Relaxed structures: F-43m AgI(110) on Cmce Ba5Sb4(201)

4 cells of AgI(110) on 1 of Ba5Sb4(201), with [1-10] along [010]; the film is strained by −1.6% and −2.2% in the plane and +2.7% along its normal. The learned potential PET-MAD placed the film on the substrate, for up to three pairs of terminations. DFT then relaxed up to 6 Å on each side of the interface, with the rest of the substrate held and the rest of the film rigid, and the same atoms of each slab alone.

The interface (32 Ag, 35 Ba, 32 I and 28 Sb atoms), relaxed in r2SCAN+rVV10:
127
Lattice="9.0642 0 0 -4.5321 12.7378 0 0 0 53.76" pbc="T T F"
Ba 2.633 9.724 7.402
Sb 0.315 12.526 7.514
Sb 3.376 5.767 7.602
Ba 2.077 1.709 7.961
Ba 0.069 5.9 8.254
Ba -1.652 9.95 8.469
Ba 5.981 3.023 8.834
Sb 5.758 6.663 8.928
Sb 4.684 11.755 8.932
Sb -0.021 3.378 10.484
Sb 1.016 8.467 10.489
Ba 1.606 12.134 10.635
Ba 2.968 5.243 11.077
Ba 4.581 9.145 11.297
Ba 1.557 0.425 11.686
Sb 4.517 2.219 11.881
Ba -1.54 6.299 12.108
Sb -0.974 9.924 12.068
Ba 7.524 2.616 13.683
Sb 4.532 6.725 13.833
Sb 3.509 11.718 13.768
Ba 1.54 8.46 14.221
Ba 0 12.454 14.488
Ba 2.992 3.711 14.754
Sb 0 5.446 15.142
Sb 1.024 0.453 15.207
Ba -2.992 9.554 15.292
Ba 6.073 5.872 16.867
Sb 5.556 2.236 16.951
Sb 0 9.981 17.017
Ba 2.992 11.715 17.404
Ba 0 2.972 17.671
Ba 1.54 6.967 17.938
Sb 4.532 8.701 18.325
Sb 3.509 3.708 18.391
Ba 2.992 0.072 18.475
Sb -1.024 5.491 20.135
Ba -1.54 9.127 20.051
Sb 0 0.498 20.201
Ba 6.072 2.232 20.588
Ba 4.532 6.227 20.855
Ba 2.992 10.222 21.121
Sb 0 11.956 21.509
Sb 1.023 6.963 21.575
Ba 1.54 3.327 21.659
Ba -3.018 12.369 23.232
Sb 5.612 8.738 23.268
Sb 4.565 3.703 23.408
Ba -1.572 5.525 23.673
Ba 6.375 0.783 24.04
Ba 0.06 9.631 24.168
Ba 2.928 6.594 24.602
Sb 0.121 2.586 24.907
Sb 3.589 10.199 24.861
Sb -1.479 12.045 26.304
Sb -0.105 6.97 26.381
Ba 3.252 2.782 26.519
Ba -2.843 8.812 26.994
Sb 1.258 12.056 27.051
Ba -0.042 0.211 27.533
Ba 7.291 4.24 27.503
Sb 4.312 6.092 27.568
Ag 1.645 5.497 27.839
Ba 2.01 8.804 28.301
Ag -1.098 11.554 28.955
I 0.827 3.117 29.453
Ag 1.399 12.692 29.646
I 5.076 2.73 29.749
I 4.675 10.234 29.722
Ag 5.356 6.463 29.949
I -0.754 9.014 30.217
I 2.716 0.314 31.683
I 2.422 6.575 31.739
Ag 4.312 4.497 31.808
Ag 0.263 11.079 31.848
Ag 0.38 4.636 31.881
I 2.655 12.564 32.115
I 6.924 5.965 32.171
Ag -3.783 11.321 32.355
Ag 2.397 1.468 34.292
Ag 6.929 1.468 34.292
I 0.13 3.139 34.29
I 4.663 3.139 34.29
Ag -2.135 7.837 34.292
Ag 2.397 7.837 34.292
I 0.131 9.508 34.29
I 4.663 9.508 34.29
Ag 0.131 4.652 36.655
Ag 4.663 4.652 36.655
I -2.135 6.323 36.654
I 2.397 6.323 36.654
Ag 0.131 11.021 36.655
Ag 4.663 11.021 36.655
I -2.136 12.692 36.654
I 2.397 12.692 36.654
Ag 2.397 1.468 39.019
Ag 6.929 1.468 39.019
I 0.13 3.139 39.018
I 4.663 3.139 39.018
Ag -2.135 7.837 39.019
Ag 2.397 7.837 39.019
I 0.131 9.508 39.018
I 4.663 9.508 39.018
Ag 0.131 4.652 41.383
Ag 4.663 4.652 41.383
I -2.135 6.323 41.381
I 2.397 6.323 41.381
Ag 0.131 11.021 41.383
Ag 4.663 11.021 41.383
I -2.136 12.692 41.381
I 2.397 12.692 41.381
I 0.158 3.046 43.686
I 4.691 3.046 43.686
I 0.158 9.415 43.686
I 4.69 9.415 43.686
Ag 2.433 1.26 43.894
Ag 6.965 1.26 43.894
Ag -2.099 7.629 43.894
Ag 2.433 7.629 43.894
Ag 0.105 5.584 44.913
Ag 4.637 5.584 44.913
Ag 0.105 11.953 44.913
Ag 4.637 11.953 44.913
I -2.159 6.349 46.353
I 2.373 6.349 46.353
I -2.159 12.718 46.353
I 2.373 12.718 46.353

The strained slab of F-43m AgI(110) alone (32 Ag and 32 I atoms), relaxed in r2SCAN+rVV10:
64
Lattice="9.0642 0 0 -4.5321 12.7378 0 0 0 30.24" pbc="T T F"
I -0.072 9.539 6.607
I 4.463 9.537 6.602
I 0.573 3.147 6.71
I 5.1 3.131 6.712
Ag -2.342 8.643 7.944
Ag 2.193 8.649 7.94
Ag 2.851 2.18 7.997
Ag 7.393 2.187 7.99
Ag 4.502 4.449 9.079
Ag -0.026 4.454 9.083
Ag 0.306 10.748 9.061
Ag 4.831 10.74 9.059
I 2.298 6.223 9.297
I 6.826 6.218 9.301
I -2.001 12.516 9.343
I 2.537 12.522 9.338
Ag 2.406 1.45 11.597
Ag 6.938 1.45 11.597
I 0.139 3.121 11.595
I 4.671 3.121 11.595
Ag -2.126 7.819 11.597
Ag 2.406 7.819 11.597
I 0.139 9.49 11.595
I 4.671 9.49 11.595
Ag 0.14 4.634 13.96
Ag 4.672 4.634 13.96
I -2.127 6.306 13.959
I 2.405 6.306 13.959
Ag 0.14 11.003 13.96
Ag 4.672 11.003 13.96
I -2.127 12.674 13.959
I 2.405 12.674 13.959
Ag 2.406 1.45 16.324
Ag 6.938 1.45 16.324
I 0.139 3.121 16.323
I 4.671 3.121 16.323
Ag -2.126 7.819 16.324
Ag 2.406 7.819 16.324
I 0.139 9.49 16.323
I 4.671 9.49 16.323
Ag 0.14 4.634 18.688
Ag 4.672 4.634 18.688
I -2.127 6.306 18.686
I 2.405 6.306 18.686
Ag 0.14 11.003 18.688
Ag 4.672 11.003 18.688
I -2.127 12.674 18.686
I 2.405 12.674 18.686
I 0.167 3.029 20.991
I 4.699 3.029 20.991
I 0.167 9.397 20.991
I 4.699 9.397 20.991
Ag 2.442 1.242 21.199
Ag 6.974 1.242 21.199
Ag -2.09 7.611 21.199
Ag 2.442 7.611 21.199
Ag 0.114 5.566 22.218
Ag 4.646 5.566 22.218
Ag 0.114 11.935 22.218
Ag 4.646 11.935 22.218
I -2.15 6.332 23.658
I 2.382 6.332 23.658
I -2.15 12.7 23.658
I 2.382 12.7 23.658
